Relaxed crystal structures

Mn4RhSb4 (P63/mmc), relaxed in r2SCAN:
{"group": "P6_3/mmc", "cell": {"a": 8.478, "c": 5.897}, "sites": [["Mn", "2a", 0, 0, 0], ["Mn", "6g", 0.5, 0, 0], ["Rh", "2c", "1/3", "2/3", 0.25], ["Sb", "6h", 0.1559, 0.3118, 0.25], ["Sb", "2d", "1/3", "2/3", 0.75]]}

Mn4RhBi4 (P63/mmc), relaxed in r2SCAN:
{"group": "P6_3/mmc", "cell": {"a": 8.793, "c": 6.037}, "sites": [["Mn", "2a", 0, 0, 0], ["Mn", "6g", 0.5, 0, 0], ["Rh", "2c", "1/3", "2/3", 0.25], ["Bi", "6h", 0.1564, 0.3128, 0.25], ["Bi", "2d", "1/3", "2/3", 0.75]]}

Mn2RhSb3 (P6322), relaxed in r2SCAN:
{"group": "P6_322", "cell": {"a": 7.12, "c": 5.608}, "sites": [["Mn", "2b", 0, 0, 0.25], ["Rh", "2c", "1/3", "2/3", 0.25], ["Mn", "2d", "1/3", "2/3", 0.75], ["Sb", "6g", 0.3374, 0, 0]]}

MnTe2 (I41/amd), relaxed in r2SCAN:
{"group": "I4_1/amd", "origin": 1, "cell": {"a": 5.513, "c": 11.142}, "sites": [["Mn", "4a", 0, 0, 0], ["Te", "8e", 0, 0, 0.2411]]}

MnTe2 (R-3m), relaxed in r2SCAN:
{"group": "R-3m", "cell": {"a": 3.884, "c": 19.32}, "sites": [["Mn", "3a", 0, 0, 0], ["Te", "6c", 0, 0, 0.2541]]}

MnTe2 (P-3m1), relaxed in HSE06:
{"group": "P-3m1", "cell": {"a": 3.968, "c": 5.966}, "sites": [["Mn", "1a", 0, 0, 0], ["Te", "2d", "1/3", "2/3", 0.257]]}

Mn4CuSn2Sb2 (P-6m2), relaxed in r2SCAN:
{"group": "P-6m2", "cell": {"a": 8.481, "c": 5.715}, "sites": [["Mn", "2g", 0, 0, 0.2467], ["Mn", "6n", 0.5002, 0.4998, 0.2476], ["Cu", "1c", "1/3", "2/3", 0], ["Cu", "1f", "2/3", "1/3", 0.5], ["Sb", "3j", 0.159, 0.841, 0], ["Sb", "1e", "2/3", "1/3", 0], ["Sn", "3k", 0.8428, 0.1572, 0.5], ["Sn", "1d", "1/3", "2/3", 0.5]]}
